Relaxed structures: Pbam Bi2Al4O9(100) on Fd-3m Si(100)

2 cells of Bi2Al4O9(100) on 6 of Si(100), with [001] along [001]; the film is strained by +0.5% and −4.3% in the plane and +1.3% along its normal. The learned potential PET-MAD placed the film on the substrate, for up to three pairs of terminations. DFT then relaxed up to 6 Å on each side of the interface, with the rest of the substrate held and the rest of the film rigid, and the same atoms of each slab alone.

The interface (40 Al, 20 Bi, 12 H, 90 O and 102 Si atoms), relaxed in r2SCAN+rVV10:
264
Lattice="3.8403 3.8403 0 -11.5209 11.5209 0 0 0 57.6" pbc="T T F"
H -1.918 5.5 6.694
H 1.923 5.5 6.694
H -5.758 9.34 6.694
H -1.918 9.34 6.694
H -9.598 13.18 6.694
H -5.758 13.18 6.694
H -1.926 3.691 7.843
H 1.915 3.691 7.843
H -5.766 7.531 7.843
H -1.926 7.531 7.843
H -9.606 11.371 7.843
H -5.766 11.371 7.843
Si -1.921 2.223 8.067
Si 1.92 2.223 8.067
Si -5.761 6.063 8.067
Si -1.921 6.063 8.067
Si -9.601 9.904 8.067
Si -5.761 9.904 8.067
Si -0.001 1.895 9.358
Si -3.842 5.736 9.358
Si -0.001 5.736 9.358
Si -7.682 9.576 9.358
Si -3.842 9.576 9.358
Si -7.682 13.416 9.358
Si 0 3.818 10.715
Si -3.84 7.658 10.715
Si 0 7.658 10.715
Si -7.68 11.498 10.715
Si -3.84 11.498 10.715
Si -7.68 15.339 10.715
Si -1.92 3.842 12.071
Si 1.92 3.842 12.071
Si -5.761 7.683 12.071
Si -1.92 7.683 12.071
Si -9.601 11.523 12.071
Si -5.761 11.523 12.071
Si -1.92 1.92 13.425
Si 1.92 1.92 13.425
Si -5.76 5.76 13.425
Si -1.92 5.76 13.425
Si -9.601 9.601 13.425
Si -5.76 9.601 13.425
Si 0 1.92 14.783
Si -3.84 5.76 14.783
Si 0 5.76 14.783
Si -7.681 9.601 14.783
Si -3.84 9.601 14.783
Si -7.681 13.441 14.783
Si 0 0 16.141
Si -3.84 3.84 16.141
Si 0 3.84 16.141
Si -7.681 7.681 16.141
Si -3.84 7.681 16.141
Si -7.681 11.521 16.141
Si -1.92 3.84 17.499
Si 1.92 3.84 17.499
Si -5.76 7.681 17.499
Si -1.92 7.681 17.499
Si -9.601 11.521 17.499
Si -5.76 11.521 17.499
Si -1.92 1.92 18.857
Si 1.92 1.92 18.857
Si -5.76 5.76 18.857
Si -1.92 5.76 18.857
Si -9.601 9.601 18.857
Si -5.76 9.601 18.857
Si 0 1.92 20.214
Si -3.84 5.76 20.214
Si 0 5.76 20.214
Si -7.681 9.601 20.214
Si -3.84 9.601 20.214
Si -7.681 13.441 20.214
Si 0 0 21.572
Si -3.84 3.84 21.572
Si 0 3.84 21.572
Si -7.681 7.681 21.572
Si -3.84 7.681 21.572
Si -7.681 11.521 21.572
Si -1.92 3.84 22.93
Si 1.92 3.84 22.93
Si -5.76 7.681 22.93
Si -1.92 7.681 22.93
Si -9.601 11.521 22.93
Si -5.76 11.521 22.93
Si -1.92 1.92 24.288
Si 1.92 1.92 24.288
Si -5.76 5.76 24.288
Si -1.92 5.76 24.288
Si -9.601 9.601 24.288
Si -5.76 9.601 24.288
Si 0.02 1.923 25.64
Si -0.002 5.827 25.618
Si -7.674 13.426 25.585
Si -3.869 5.744 25.676
Si -7.691 9.587 25.675
Si -3.83 9.574 25.702
Si 0.007 3.909 26.91
Si -11.444 11.465 26.93
Si -7.65 11.559 26.985
Si -3.829 3.837 27.083
Si -3.997 7.629 27.088
Si -7.668 7.672 27.083
Si 1.959 4.017 28.167
Si -1.794 3.829 28.402
Si -2.021 7.595 28.354
Si -5.788 11.546 28.431
Si -9.549 11.601 28.36
Si -5.87 7.822 28.63
Si 1.286 2.125 29.438
Si -2.975 9.621 29.493
Si -1.179 1.935 29.644
Si -8.956 9.484 29.786
Si -1.841 5.645 29.875
Si -6.675 9.999 29.981
Bi -4.44 5.17 30.354
Bi -7.62 14.908 30.483
O -5.29 12.949 31.407
O -3.276 3.571 31.508
O -1.357 5.407 31.454
O -6.934 10.702 31.502
O -1.867 7.917 31.876
O -9.815 11.531 31.891
Al -9.576 13.242 31.876
O -7.836 13.373 31.924
O -3.992 6.013 32.179
Al -3.295 7.476 32.647
Al -0.638 6.69 32.662
Al -8.466 10.341 32.723
Al -6.546 12.234 32.702
Al -2.632 4.713 32.795
O 1.16 2.659 33.036
O -4.473 8.549 33.112
O 0.383 5.476 33.68
O -7.303 9.204 33.702
O -5.387 11.181 33.715
O -1.519 3.635 33.772
O -2.258 6.345 33.816
O -7.999 11.764 33.799
O -6.01 13.634 33.817
O -4.008 4.174 33.943
Al 0.219 3.737 33.98
Al -5.593 9.475 34.009
Bi -5.631 5.772 34.106
Bi -11.401 11.415 34.097
Bi -2.735 2.805 35.335
Bi -8.516 8.543 35.324
O -1.186 1.256 35.544
Al -8.417 12.287 35.455
O 0.597 3.326 35.641
Al -2.653 6.624 35.559
O -6.96 7.032 35.567
O -4.394 6.435 35.705
O -2.469 8.354 35.733
O -5.186 9.091 35.665
O -10.166 12.126 35.68
O -8.248 14.036 35.689
Al 0.187 1.863 36.694
Al 2.042 3.727 36.695
O -1.768 5.671 36.69
Al -5.574 7.624 36.694
Al -3.718 9.487 36.695
O -7.529 11.432 36.69
O -1.032 3.02 37.675
O 0.893 4.957 37.67
O -6.792 8.78 37.675
O -4.868 10.717 37.67
O -0.404 0.466 37.811
O 1.615 2.292 37.774
O -6.165 6.226 37.811
O -4.146 8.053 37.774
Al -0.85 4.767 37.861
Al -6.611 10.527 37.861
Bi -4.632 4.717 37.984
Bi -10.392 10.477 37.984
Bi -1.754 1.835 39.302
Bi -7.514 7.595 39.302
Al -3.729 7.647 39.425
Al -9.49 13.408 39.425
O -3.283 3.347 39.476
O -1.264 5.173 39.512
O -9.044 9.107 39.476
O -7.024 10.933 39.512
O -3.911 5.901 39.61
O -1.987 7.836 39.612
O -9.671 11.661 39.61
O -7.747 13.597 39.612
O 1.116 2.798 40.593
Al -2.692 4.745 40.593
Al -0.838 6.607 40.592
O -4.644 8.559 40.593
Al -8.453 10.505 40.593
Al -6.599 12.368 40.592
O -1.544 3.518 41.571
O 0.38 5.452 41.574
O -7.305 9.279 41.571
O -5.381 11.212 41.574
O -4.088 4.166 41.709
O -2.267 6.182 41.67
O -9.848 9.926 41.709
O -8.028 11.942 41.67
Al 0.199 3.706 41.762
Al -5.562 9.466 41.762
Bi -5.62 5.677 41.881
Bi -11.381 11.437 41.881
Bi -2.739 2.797 43.202
Bi -8.499 8.557 43.202
Al -2.682 6.586 43.32
Al -8.443 12.346 43.32
O -1.208 1.284 43.372
O 0.615 3.297 43.412
O -6.968 7.044 43.372
O -5.145 9.058 43.412
O -4.426 6.398 43.51
O -2.499 8.331 43.509
O -10.186 12.159 43.51
O -8.259 14.092 43.509
Al 0.187 1.863 44.491
Al 2.042 3.727 44.491
O -1.768 5.671 44.487
Al -5.574 7.624 44.491
Al -3.718 9.487 44.491
O -7.529 11.432 44.487
O 0.889 4.981 45.427
O -4.871 10.742 45.427
O 1.623 2.279 45.521
O -1.069 3.032 45.483
O -4.137 8.04 45.521
O -6.83 8.793 45.483
O -0.411 0.492 45.616
O -6.171 6.253 45.616
Al -0.831 4.767 45.67
Al -6.592 10.528 45.67
Bi -4.645 4.715 45.768
Bi -10.406 10.476 45.768
Bi -1.767 1.829 47.092
Bi -7.528 7.59 47.092
Al -3.826 7.667 47.191
Al -9.587 13.428 47.191
O -3.888 5.915 47.343
O -2.089 7.901 47.347
O -9.648 11.675 47.343
O -7.849 13.661 47.347
O -3.382 3.387 47.367
O -9.143 9.148 47.367
O -1.029 5.049 47.468
O -6.789 10.809 47.468
O 0.818 2.887 48.052
O -4.942 8.648 48.052
Al -1.114 6.86 48.427
Al -6.874 12.62 48.427
Al -2.897 4.833 48.493
Al -8.657 10.594 48.493
Al -0.148 4.066 48.827
Al -5.909 9.827 48.827
O -1.615 3.357 49.384
O -7.375 9.118 49.384
O -2.203 6.062 49.497
O -7.963 11.823 49.497
O -0.297 7.936 49.648
O -6.057 13.696 49.648
O 0.658 5.046 49.967
O -5.103 10.807 49.967
Bi -2.947 2.963 50.921
Bi -8.708 8.723 50.921

The strained slab of Pbam Bi2Al4O9(100) alone (40 Al, 20 Bi and 90 O atoms), relaxed in r2SCAN+rVV10:
150
Lattice="3.8403 3.8403 0 -11.5209 11.5209 0 0 0 34.56" pbc="T T F"
Bi -0.672 8.285 6.954
Bi -6.433 14.044 6.955
O -2.412 8.152 7.959
O -8.171 13.916 7.964
O 0.494 7.133 8.211
O -5.265 12.894 8.211
O -1.382 5.26 8.362
O -4.045 5.8 8.427
O -7.14 11.022 8.362
O -9.803 11.561 8.425
Al -3.412 7.283 9.033
Al -9.172 13.043 9.034
Al -2.634 4.572 9.353
Al -0.576 6.326 9.443
Al -8.393 10.334 9.352
Al -6.335 12.088 9.444
O 1.136 2.442 9.81
O -4.62 8.206 9.81
O -2.429 6.399 10.394
O -8.189 12.16 10.394
O -1.554 3.575 10.517
O 0.454 5.338 10.516
O -0.238 7.898 10.488
O -7.313 9.335 10.516
O -5.306 11.1 10.517
O -5.998 13.66 10.488
Al 0.201 3.601 10.68
Al -5.558 9.362 10.68
Bi -5.627 5.679 10.773
Bi -11.387 11.44 10.773
Bi -2.734 2.792 12.092
Bi -8.493 8.554 12.092
O -1.198 1.27 12.248
Al -2.691 6.608 12.194
O -6.958 7.03 12.248
Al -8.451 12.368 12.194
O 0.593 3.297 12.351
O -4.422 6.367 12.39
O -2.481 8.33 12.43
O -5.167 9.057 12.351
O -10.182 12.127 12.39
O -8.242 14.091 12.43
Al 0.174 1.861 13.379
Al 2.029 3.725 13.38
O -1.781 5.669 13.375
Al -5.586 7.622 13.379
Al -3.731 9.485 13.38
O -7.541 11.43 13.375
O -1.044 3.018 14.36
O 0.88 4.955 14.355
O -6.805 8.778 14.36
O -4.88 10.715 14.355
O -0.417 0.464 14.496
O 1.602 2.291 14.459
Al -0.863 4.765 14.545
O -6.177 6.224 14.496
O -4.158 8.051 14.459
Al -6.623 10.525 14.545
Bi -4.645 4.715 14.668
Bi -10.405 10.476 14.668
Bi -1.766 1.833 15.987
Bi -7.527 7.593 15.987
Al -3.742 7.645 16.11
Al -9.502 13.406 16.11
O -3.296 3.345 16.161
O -1.276 5.171 16.197
O -9.056 9.105 16.161
O -7.037 10.931 16.197
O -3.923 5.899 16.295
O -1.999 7.834 16.297
O -9.684 11.659 16.295
O -7.76 13.595 16.297
O 1.104 2.796 17.278
Al -2.705 4.743 17.278
Al -0.851 6.605 17.277
O -4.657 8.556 17.278
Al -8.466 10.503 17.278
Al -6.611 12.366 17.277
O -1.557 3.516 18.256
O 0.367 5.45 18.259
O -7.317 9.277 18.256
O -5.394 11.21 18.259
Al 0.186 3.704 18.447
O -4.1 4.164 18.394
O -2.28 6.18 18.355
Al -5.574 9.464 18.447
O -9.861 9.924 18.394
O -8.04 11.94 18.355
Bi -5.633 5.675 18.566
Bi -11.393 11.435 18.566
Bi -2.751 2.795 19.887
Bi -8.512 8.555 19.887
Al -2.695 6.584 20.005
Al -8.455 12.344 20.005
O -1.22 1.282 20.057
O 0.603 3.295 20.097
O -6.981 7.042 20.057
O -5.158 9.056 20.097
O -4.438 6.396 20.195
O -2.511 8.329 20.194
O -10.199 12.157 20.195
O -8.272 14.09 20.194
Al 0.174 1.861 21.175
Al 2.029 3.725 21.176
O -1.781 5.669 21.172
Al -5.586 7.622 21.175
Al -3.731 9.485 21.176
O -7.541 11.43 21.172
O 0.877 4.979 22.112
O -4.884 10.74 22.112
O 1.61 2.277 22.206
O -1.082 3.03 22.168
O -4.15 8.038 22.206
O -6.842 8.791 22.168
O -0.423 0.49 22.301
O -6.184 6.251 22.301
Al -0.844 4.765 22.355
Al -6.604 10.526 22.355
Bi -4.658 4.713 22.453
Bi -10.418 10.473 22.453
Bi -1.78 1.827 23.777
Bi -7.54 7.588 23.777
Al -3.839 7.665 23.875
Al -9.599 13.426 23.875
O -3.9 5.913 24.028
O -2.101 7.899 24.032
O -9.661 11.673 24.028
O -7.862 13.659 24.032
O 0.446 7.226 24.052
O -5.315 12.986 24.052
O -1.041 5.047 24.153
O -6.802 10.807 24.153
O 0.806 2.885 24.737
O -4.955 8.646 24.737
Al -1.126 6.858 25.112
Al -6.887 12.618 25.112
Al -2.909 4.832 25.178
Al -8.67 10.592 25.178
Al -0.161 4.064 25.512
Al -5.921 9.825 25.512
O -1.627 3.355 26.069
O -7.388 9.116 26.069
O -2.216 6.06 26.181
O -7.976 11.821 26.181
O -0.309 7.934 26.333
O -6.07 13.694 26.333
O 0.645 5.045 26.652
O -5.115 10.805 26.652
Bi -2.96 2.961 27.605
Bi -8.72 8.721 27.605
